Relaxed structures from a DFT study of CH3NC adsorbed on Mo/N-terminated β-Mo2N(001)

They can include metastable forms and reference structures, such as a clean host or a free molecule. Learned potentials proposed many of the starting structures, and made any amorphous part.

A slab (C2H3Mo72N37), relaxed in rev-vdW-DF2 with the first 72 atoms held:
114
Lattice="12.0037 0 0 -3.0009 9.0027 0 0 0 27.5" pbc="T T F"
Mo 1.511 1.5 6
Mo 7.512 1.5 6
Mo -1.49 4.501 6
Mo 4.511 4.501 6
Mo 1.51 7.502 6
Mo 7.512 7.502 6
N 0.01 0 6.094
N 6.012 0 6.094
N 3.011 3.001 6.094
N 9.013 3.001 6.094
N 0.01 6.002 6.094
N 6.012 6.002 6.094
Mo 4.511 1.5 6.189
Mo 10.513 1.5 6.189
Mo 1.511 4.501 6.189
Mo 7.512 4.501 6.189
Mo -1.49 7.502 6.189
Mo 4.511 7.502 6.189
Mo 3.011 0 7.997
Mo 9.013 0 7.997
Mo 0.01 3.001 7.997
Mo 6.012 3.001 7.997
Mo 3.011 6.002 7.997
Mo 9.013 6.002 7.997
N 1.511 1.5 8.091
N 7.512 1.5 8.091
N -1.49 4.501 8.091
N 4.511 4.501 8.091
N 1.51 7.502 8.091
N 7.512 7.502 8.091
Mo 0.01 0 8.185
Mo 6.012 0 8.185
Mo 3.011 3.001 8.185
Mo 9.013 3.001 8.185
Mo 0.01 6.002 8.185
Mo 6.012 6.002 8.185
Mo 4.511 1.5 9.993
Mo 10.513 1.5 9.993
Mo 1.511 4.501 9.993
Mo 7.512 4.501 9.993
Mo -1.49 7.502 9.993
Mo 4.511 7.502 9.993
N 3.011 0 10.088
N 9.013 0 10.088
N 0.01 3.001 10.088
N 6.012 3.001 10.088
N 3.011 6.002 10.088
N 9.013 6.002 10.088
Mo 1.511 1.5 10.182
Mo 7.512 1.5 10.182
Mo -1.49 4.501 10.182
Mo 4.511 4.501 10.182
Mo 1.51 7.502 10.182
Mo 7.512 7.502 10.182
Mo 0.01 0 11.99
Mo 6.012 0 11.99
Mo 3.011 3.001 11.99
Mo 9.013 3.001 11.99
Mo 0.01 6.002 11.99
Mo 6.012 6.002 11.99
N 4.511 1.5 12.084
N 10.513 1.5 12.084
N 1.511 4.501 12.084
N 7.512 4.501 12.084
N -1.49 7.502 12.084
N 4.511 7.502 12.084
Mo 3.011 0 12.178
Mo 9.013 0 12.178
Mo 0.01 3.001 12.178
Mo 6.012 3.001 12.178
Mo 3.011 6.002 12.178
Mo 9.013 6.002 12.178
N 3.013 2.999 14.05
N 6.008 6.014 14.03
N 6.013 0.013 14.063
N 9.034 2.977 14.056
Mo -1.493 4.493 14.142
Mo 4.523 4.494 14.098
N 0.016 5.997 14.052
N -2.97 8.976 14.064
Mo 1.529 1.49 14.165
Mo 7.536 1.497 14.171
Mo 7.506 4.509 14.19
Mo -1.439 7.532 14.244
Mo 1.5 7.521 14.157
Mo 7.507 7.459 14.203
Mo 4.482 1.479 14.256
Mo 10.518 1.459 14.25
Mo 1.505 4.499 14.257
Mo 4.54 7.53 14.277
Mo 3.011 0 15.986
Mo 9.016 0.009 16.022
Mo 0.016 2.978 15.978
Mo 2.947 2.973 16.048
Mo 0.045 6.008 16.048
Mo 2.994 6.031 15.967
Mo 6.013 0 16.056
Mo 6.049 3.14 16.099
Mo 8.951 3.1 16.072
Mo 6.084 5.889 16.135
Mo 8.986 5.917 16.075
Mo -2.991 8.984 16.056
N 4.393 4.519 16.18
N 7.516 1.47 16.328
N -1.407 4.489 16.271
N 1.501 7.534 16.345
N 1.498 1.461 16.356
N 7.51 7.53 16.361
C 7.621 4.494 17
N 6.524 4.519 17.806
C 6.547 4.477 19.263
H 7.048 3.558 19.612
H 5.513 4.491 19.632
H 7.087 5.352 19.661

A slab (C2H3Mo72N37), relaxed in rev-vdW-DF2 with the first 72 atoms held:
114
Lattice="12.0037 0 0 -3.0009 9.0027 0 0 0 27.5" pbc="T T F"
Mo 1.511 1.5 6
Mo 7.512 1.5 6
Mo -1.49 4.501 6
Mo 4.511 4.501 6
Mo 1.51 7.502 6
Mo 7.512 7.502 6
N 0.01 0 6.094
N 6.012 0 6.094
N 3.011 3.001 6.094
N 9.013 3.001 6.094
N 0.01 6.002 6.094
N 6.012 6.002 6.094
Mo 4.511 1.5 6.189
Mo 10.513 1.5 6.189
Mo 1.511 4.501 6.189
Mo 7.512 4.501 6.189
Mo -1.49 7.502 6.189
Mo 4.511 7.502 6.189
Mo 3.011 0 7.997
Mo 9.013 0 7.997
Mo 0.01 3.001 7.997
Mo 6.012 3.001 7.997
Mo 3.011 6.002 7.997
Mo 9.013 6.002 7.997
N 1.511 1.5 8.091
N 7.512 1.5 8.091
N -1.49 4.501 8.091
N 4.511 4.501 8.091
N 1.51 7.502 8.091
N 7.512 7.502 8.091
Mo 0.01 0 8.185
Mo 6.012 0 8.185
Mo 3.011 3.001 8.185
Mo 9.013 3.001 8.185
Mo 0.01 6.002 8.185
Mo 6.012 6.002 8.185
Mo 4.511 1.5 9.993
Mo 10.513 1.5 9.993
Mo 1.511 4.501 9.993
Mo 7.512 4.501 9.993
Mo -1.49 7.502 9.993
Mo 4.511 7.502 9.993
N 3.011 0 10.088
N 9.013 0 10.088
N 0.01 3.001 10.088
N 6.012 3.001 10.088
N 3.011 6.002 10.088
N 9.013 6.002 10.088
Mo 1.511 1.5 10.182
Mo 7.512 1.5 10.182
Mo -1.49 4.501 10.182
Mo 4.511 4.501 10.182
Mo 1.51 7.502 10.182
Mo 7.512 7.502 10.182
Mo 0.01 0 11.99
Mo 6.012 0 11.99
Mo 3.011 3.001 11.99
Mo 9.013 3.001 11.99
Mo 0.01 6.002 11.99
Mo 6.012 6.002 11.99
N 4.511 1.5 12.084
N 10.513 1.5 12.084
N 1.511 4.501 12.084
N 7.512 4.501 12.084
N -1.49 7.502 12.084
N 4.511 7.502 12.084
Mo 3.011 0 12.178
Mo 9.013 0 12.178
Mo 0.01 3.001 12.178
Mo 6.012 3.001 12.178
Mo 3.011 6.002 12.178
Mo 9.013 6.002 12.178
N 3.015 2.989 14.03
N 6.01 6.004 14.05
N 11.993 0.026 14.064
N 9.007 3.005 14.052
Mo -1.487 4.509 14.142
Mo 4.5 4.509 14.098
N -0.011 6.026 14.056
N 3.01 8.99 14.062
Mo 1.516 1.544 14.204
Mo 7.523 1.482 14.157
Mo 10.462 1.471 14.244
Mo 1.516 4.494 14.19
Mo -1.495 7.544 14.25
Mo 1.487 7.506 14.17
Mo 7.494 7.513 14.165
Mo 4.483 1.473 14.277
Mo 7.518 4.504 14.257
Mo 4.541 7.523 14.256
Mo 9.012 0 15.987
Mo 6.029 2.972 15.967
Mo 8.978 2.995 16.049
Mo 6.076 6.03 16.048
Mo 9.007 6.025 15.978
Mo 0.007 8.994 16.021
Mo 0.01 0.019 16.056
Mo 0.036 3.085 16.076
Mo 2.94 3.115 16.135
Mo 0.071 5.902 16.072
Mo 2.973 5.863 16.1
Mo 3.01 9.002 16.055
N 4.63 4.485 16.181
N 7.521 1.468 16.345
N 10.429 4.514 16.272
N 1.506 7.532 16.327
N 1.513 1.473 16.361
N 7.525 7.543 16.356
C 1.401 4.509 17.001
N 2.499 4.483 17.805
C 2.482 4.532 19.262
H 3.517 4.531 19.628
H 1.972 5.447 19.608
H 1.954 3.652 19.667

A slab (C2H3Mo72N37), relaxed in rev-vdW-DF2 with the first 72 atoms held:
114
Lattice="12.0037 0 0 -3.0009 9.0027 0 0 0 27.5" pbc="T T F"
Mo 1.511 1.5 6
Mo 7.512 1.5 6
Mo -1.49 4.501 6
Mo 4.511 4.501 6
Mo 1.51 7.502 6
Mo 7.512 7.502 6
N 0.01 0 6.094
N 6.012 0 6.094
N 3.011 3.001 6.094
N 9.013 3.001 6.094
N 0.01 6.002 6.094
N 6.012 6.002 6.094
Mo 4.511 1.5 6.189
Mo 10.513 1.5 6.189
Mo 1.511 4.501 6.189
Mo 7.512 4.501 6.189
Mo -1.49 7.502 6.189
Mo 4.511 7.502 6.189
Mo 3.011 0 7.997
Mo 9.013 0 7.997
Mo 0.01 3.001 7.997
Mo 6.012 3.001 7.997
Mo 3.011 6.002 7.997
Mo 9.013 6.002 7.997
N 1.511 1.5 8.091
N 7.512 1.5 8.091
N -1.49 4.501 8.091
N 4.511 4.501 8.091
N 1.51 7.502 8.091
N 7.512 7.502 8.091
Mo 0.01 0 8.185
Mo 6.012 0 8.185
Mo 3.011 3.001 8.185
Mo 9.013 3.001 8.185
Mo 0.01 6.002 8.185
Mo 6.012 6.002 8.185
Mo 4.511 1.5 9.993
Mo 10.513 1.5 9.993
Mo 1.511 4.501 9.993
Mo 7.512 4.501 9.993
Mo -1.49 7.502 9.993
Mo 4.511 7.502 9.993
N 3.011 0 10.088
N 9.013 0 10.088
N 0.01 3.001 10.088
N 6.012 3.001 10.088
N 3.011 6.002 10.088
N 9.013 6.002 10.088
Mo 1.511 1.5 10.182
Mo 7.512 1.5 10.182
Mo -1.49 4.501 10.182
Mo 4.511 4.501 10.182
Mo 1.51 7.502 10.182
Mo 7.512 7.502 10.182
Mo 0.01 0 11.99
Mo 6.012 0 11.99
Mo 3.011 3.001 11.99
Mo 9.013 3.001 11.99
Mo 0.01 6.002 11.99
Mo 6.012 6.002 11.99
N 4.511 1.5 12.084
N 10.513 1.5 12.084
N 1.511 4.501 12.084
N 7.512 4.501 12.084
N -1.49 7.502 12.084
N 4.511 7.502 12.084
Mo 3.011 0 12.178
Mo 9.013 0 12.178
Mo 0.01 3.001 12.178
Mo 6.012 3.001 12.178
Mo 3.011 6.002 12.178
Mo 9.013 6.002 12.178
N -2.998 9.001 14.026
N 3.014 2.995 14.068
N 9.014 3 14.06
Mo -1.47 4.477 14.138
N 0.014 5.99 14.06
N 6.013 5.999 14.051
Mo 7.519 7.505 14.089
N 3.01 8.999 14.061
Mo 1.485 1.48 14.167
Mo 7.499 1.514 14.159
Mo 4.518 4.505 14.171
Mo 7.463 4.457 14.246
Mo -1.478 7.534 14.238
Mo 1.515 7.488 14.162
Mo 4.517 1.5 14.267
Mo 10.535 1.503 14.276
Mo 1.499 4.49 14.266
Mo 4.518 7.507 14.259
Mo 3.056 0.011 15.963
Mo 9.001 0.007 15.966
Mo 0.015 3.007 15.994
Mo 6.009 3.006 15.984
Mo 3.007 6.009 15.984
Mo 3.006 3.018 16.061
Mo 8.994 2.98 16.053
Mo -0.029 6.027 16.054
Mo 5.964 5.955 16.051
Mo 9.091 6.069 16.088
Mo -2.87 8.975 16.144
Mo 3.044 8.987 16.058
N 7.405 7.516 16.179
N 1.552 1.516 16.316
N 7.485 1.515 16.343
N -1.48 4.445 16.285
N 1.517 7.5 16.327
N 4.483 4.484 16.357
C 9.56 7.242 17.621
N -2.591 8.376 18.176
C -2.662 8.784 19.564
H 11.346 0.204 19.764
H 1.086 0.565 19.759
H -2.483 7.926 20.227

A slab (C2H3Mo72N37), relaxed in rev-vdW-DF2 with the first 72 atoms held:
114
Lattice="12.0037 0 0 -3.0009 9.0027 0 0 0 27.5" pbc="T T F"
Mo 1.511 1.5 6
Mo 7.512 1.5 6
Mo -1.49 4.501 6
Mo 4.511 4.501 6
Mo 1.51 7.502 6
Mo 7.512 7.502 6
N 0.01 0 6.094
N 6.012 0 6.094
N 3.011 3.001 6.094
N 9.013 3.001 6.094
N 0.01 6.002 6.094
N 6.012 6.002 6.094
Mo 4.511 1.5 6.189
Mo 10.513 1.5 6.189
Mo 1.511 4.501 6.189
Mo 7.512 4.501 6.189
Mo -1.49 7.502 6.189
Mo 4.511 7.502 6.189
Mo 3.011 0 7.997
Mo 9.013 0 7.997
Mo 0.01 3.001 7.997
Mo 6.012 3.001 7.997
Mo 3.011 6.002 7.997
Mo 9.013 6.002 7.997
N 1.511 1.5 8.091
N 7.512 1.5 8.091
N -1.49 4.501 8.091
N 4.511 4.501 8.091
N 1.51 7.502 8.091
N 7.512 7.502 8.091
Mo 0.01 0 8.185
Mo 6.012 0 8.185
Mo 3.011 3.001 8.185
Mo 9.013 3.001 8.185
Mo 0.01 6.002 8.185
Mo 6.012 6.002 8.185
Mo 4.511 1.5 9.993
Mo 10.513 1.5 9.993
Mo 1.511 4.501 9.993
Mo 7.512 4.501 9.993
Mo -1.49 7.502 9.993
Mo 4.511 7.502 9.993
N 3.011 0 10.088
N 9.013 0 10.088
N 0.01 3.001 10.088
N 6.012 3.001 10.088
N 3.011 6.002 10.088
N 9.013 6.002 10.088
Mo 1.511 1.5 10.182
Mo 7.512 1.5 10.182
Mo -1.49 4.501 10.182
Mo 4.511 4.501 10.182
Mo 1.51 7.502 10.182
Mo 7.512 7.502 10.182
Mo 0.01 0 11.99
Mo 6.012 0 11.99
Mo 3.011 3.001 11.99
Mo 9.013 3.001 11.99
Mo 0.01 6.002 11.99
Mo 6.012 6.002 11.99
N 4.511 1.5 12.084
N 10.513 1.5 12.084
N 1.511 4.501 12.084
N 7.512 4.501 12.084
N -1.49 7.502 12.084
N 4.511 7.502 12.084
Mo 3.011 0 12.178
Mo 9.013 0 12.178
Mo 0.01 3.001 12.178
Mo 6.012 3.001 12.178
Mo 3.011 6.002 12.178
Mo 9.013 6.002 12.178
N 2.987 3.024 14.046
N 6.024 6.001 14.027
N 5.99 0.017 14.054
Mo 7.521 1.484 14.142
N 9.02 2.996 14.056
Mo 4.499 4.523 14.098
N 0.006 6.016 14.064
N -2.996 9 14.07
Mo 1.501 1.508 14.163
Mo 4.49 1.508 14.239
Mo 10.559 1.545 14.248
Mo -1.481 4.498 14.163
Mo 1.496 7.53 14.166
Mo 4.521 7.498 14.188
Mo 7.481 7.488 14.205
Mo 1.467 4.473 14.258
Mo 7.514 4.51 14.264
Mo -1.487 7.514 14.281
Mo 3.027 0.003 16.006
Mo 2.981 2.94 16.042
Mo 0.01 3.006 15.993
Mo 6.016 2.99 15.962
Mo 9.014 3.034 16.047
Mo 9.008 6.001 16.006
Mo 11.997 0.012 16.066
Mo 0.008 5.989 16.062
Mo 3.133 6.047 16.098
Mo 5.887 6.061 16.134
Mo 3.124 8.958 16.069
Mo 5.945 8.963 16.071
N 4.504 4.395 16.188
N 7.532 1.564 16.286
N -1.477 4.498 16.348
N 1.47 7.519 16.319
N 1.478 1.488 16.354
N 7.552 7.483 16.358
C 4.499 7.601 16.989
N 4.516 6.516 17.808
C 4.471 6.557 19.265
H 4.457 5.529 19.649
H 3.565 7.087 19.603
H 5.359 7.079 19.659

A slab (C2H3Mo72N37), relaxed in rev-vdW-DF2 with the first 72 atoms held:
114
Lattice="12.0037 0 0 -3.0009 9.0027 0 0 0 27.5" pbc="T T F"
Mo 1.511 1.5 6
Mo 7.512 1.5 6
Mo -1.49 4.501 6
Mo 4.511 4.501 6
Mo 1.51 7.502 6
Mo 7.512 7.502 6
N 0.01 0 6.094
N 6.012 0 6.094
N 3.011 3.001 6.094
N 9.013 3.001 6.094
N 0.01 6.002 6.094
N 6.012 6.002 6.094
Mo 4.511 1.5 6.189
Mo 10.513 1.5 6.189
Mo 1.511 4.501 6.189
Mo 7.512 4.501 6.189
Mo -1.49 7.502 6.189
Mo 4.511 7.502 6.189
Mo 3.011 0 7.997
Mo 9.013 0 7.997
Mo 0.01 3.001 7.997
Mo 6.012 3.001 7.997
Mo 3.011 6.002 7.997
Mo 9.013 6.002 7.997
N 1.511 1.5 8.091
N 7.512 1.5 8.091
N -1.49 4.501 8.091
N 4.511 4.501 8.091
N 1.51 7.502 8.091
N 7.512 7.502 8.091
Mo 0.01 0 8.185
Mo 6.012 0 8.185
Mo 3.011 3.001 8.185
Mo 9.013 3.001 8.185
Mo 0.01 6.002 8.185
Mo 6.012 6.002 8.185
Mo 4.511 1.5 9.993
Mo 10.513 1.5 9.993
Mo 1.511 4.501 9.993
Mo 7.512 4.501 9.993
Mo -1.49 7.502 9.993
Mo 4.511 7.502 9.993
N 3.011 0 10.088
N 9.013 0 10.088
N 0.01 3.001 10.088
N 6.012 3.001 10.088
N 3.011 6.002 10.088
N 9.013 6.002 10.088
Mo 1.511 1.5 10.182
Mo 7.512 1.5 10.182
Mo -1.49 4.501 10.182
Mo 4.511 4.501 10.182
Mo 1.51 7.502 10.182
Mo 7.512 7.502 10.182
Mo 0.01 0 11.99
Mo 6.012 0 11.99
Mo 3.011 3.001 11.99
Mo 9.013 3.001 11.99
Mo 0.01 6.002 11.99
Mo 6.012 6.002 11.99
N 4.511 1.5 12.084
N 10.513 1.5 12.084
N 1.511 4.501 12.084
N 7.512 4.501 12.084
N -1.49 7.502 12.084
N 4.511 7.502 12.084
Mo 3.011 0 12.178
Mo 9.013 0 12.178
Mo 0.01 3.001 12.178
Mo 6.012 3.001 12.178
Mo 3.011 6.002 12.178
Mo 9.013 6.002 12.178
N 6.011 0.002 14.05
N 0.014 5.989 14.03
N 11.992 0.024 14.055
N 3.01 2.987 14.062
N 8.992 3.027 14.065
N 6.006 6.005 14.052
Mo 1.499 7.51 14.098
Mo 7.515 7.51 14.143
Mo 1.487 1.504 14.169
Mo 7.494 1.511 14.165
Mo 10.508 1.542 14.25
Mo -1.485 4.546 14.204
Mo 4.522 4.482 14.157
Mo 7.462 4.472 14.245
Mo -1.484 7.495 14.19
Mo 4.541 1.521 14.256
Mo 1.483 4.474 14.277
Mo 4.517 7.504 14.257
Mo 6.076 0.028 16.048
Mo 9.007 0.023 15.978
Mo 0.007 2.992 16.022
Mo 6.011 3.001 15.987
Mo 3.028 5.972 15.968
Mo 5.977 5.996 16.049
Mo 3.01 2.999 16.055
Mo 9.013 3.019 16.056
Mo -0.061 6.116 16.136
Mo 9.04 6.087 16.076
Mo -2.931 8.904 16.072
Mo -0.028 8.864 16.099
N 1.629 7.485 16.181
N 1.505 1.53 16.326
N 4.52 4.469 16.346
N 7.428 7.514 16.272
N 7.525 1.54 16.357
N -1.488 4.474 16.361
C -1.601 7.509 17.001
N -0.503 7.486 17.805
C -0.517 7.538 19.262
H 0.519 7.54 19.624
H -1.027 8.454 19.605
H -1.044 6.66 19.67
